Relaxed structures: P42/mnm MgF2(100) on Pnma SnSe(100)

4 cells of MgF2(100) on 3 of SnSe(100), with [010] along [001]; the film is strained by +1.9% and +0.5% in the plane and −1.1% along its normal. The learned potential PET-MAD placed the film on the substrate, for up to three pairs of terminations. DFT then relaxed up to 6 Å on each side of the interface, with the rest of the substrate held and the rest of the film rigid, and the same atoms of each slab alone.

The strained slab of P42/mnm MgF2(100) alone (64 F and 32 Mg atoms), relaxed in r2SCAN+rVV10:
96
Lattice="0 4.6081 0 -12.3366 0 0 0 0 32" pbc="T T F"
F -11.576 1.45 7.045
F -8.491 1.45 7.045
F -5.407 1.451 7.045
F -2.323 1.45 7.045
Mg -10.034 2.054 7.994
Mg -6.949 2.054 7.994
Mg -3.865 2.054 7.994
Mg -0.781 2.054 7.994
F -11.576 3.125 8.842
F -8.492 3.125 8.842
F -5.407 3.125 8.842
F -2.323 3.125 8.842
F -10.034 0.757 9.439
F -6.949 0.757 9.44
F -3.865 0.757 9.439
F -0.781 0.757 9.439
Mg -11.576 4.425 10.306
Mg -8.492 4.426 10.306
Mg -5.407 4.425 10.306
Mg -2.323 4.425 10.306
F -10.034 3.504 11.194
F -6.949 3.504 11.194
F -3.865 3.504 11.194
F -0.781 3.505 11.194
F -11.576 1.204 11.705
F -8.491 1.204 11.705
F -5.407 1.204 11.705
F -2.323 1.204 11.705
Mg -10.034 2.118 12.598
Mg -6.949 2.118 12.598
Mg -3.865 2.118 12.598
Mg -0.781 2.118 12.598
F -11.575 3.022 13.491
F -8.491 3.022 13.491
F -5.407 3.022 13.491
F -2.323 3.022 13.491
F -10.033 0.718 13.973
F -6.949 0.718 13.973
F -3.865 0.718 13.973
F -0.781 0.718 13.973
Mg -11.575 4.422 14.866
Mg -8.491 4.422 14.866
Mg -5.407 4.422 14.866
Mg -2.323 4.422 14.866
F -10.033 3.518 15.759
F -6.949 3.518 15.759
F -3.865 3.518 15.759
F -0.781 3.518 15.759
F -11.575 1.214 16.241
F -8.491 1.214 16.241
F -5.407 1.214 16.241
F -2.323 1.214 16.241
Mg -10.034 2.118 17.134
Mg -6.949 2.118 17.134
Mg -3.865 2.118 17.134
Mg -0.781 2.118 17.134
F -11.575 3.022 18.028
F -8.491 3.022 18.028
F -5.407 3.022 18.028
F -2.323 3.022 18.028
F -10.033 0.718 18.51
F -6.949 0.718 18.51
F -3.865 0.718 18.51
F -0.781 0.718 18.51
Mg -11.575 4.422 19.403
Mg -8.491 4.422 19.403
Mg -5.407 4.422 19.403
Mg -2.323 4.422 19.403
F -10.033 3.509 20.297
F -6.949 3.509 20.297
F -3.865 3.509 20.297
F -0.781 3.509 20.297
F -11.576 1.197 20.805
F -8.492 1.197 20.805
F -5.408 1.197 20.805
F -2.324 1.197 20.805
Mg -10.034 2.118 21.689
Mg -6.95 2.118 21.689
Mg -3.866 2.118 21.689
Mg -0.782 2.118 21.689
F -11.576 3.057 22.566
F -8.492 3.057 22.566
F -5.408 3.057 22.566
F -2.324 3.057 22.566
F -10.034 0.817 23.158
F -6.95 0.817 23.158
F -3.865 0.817 23.158
F -0.781 0.817 23.158
Mg -11.576 4.358 24.008
Mg -8.492 4.358 24.008
Mg -5.408 4.358 24.008
Mg -2.324 4.358 24.008
F -10.034 3.771 24.976
F -6.95 3.771 24.976
F -3.866 3.771 24.976
F -0.782 3.771 24.976
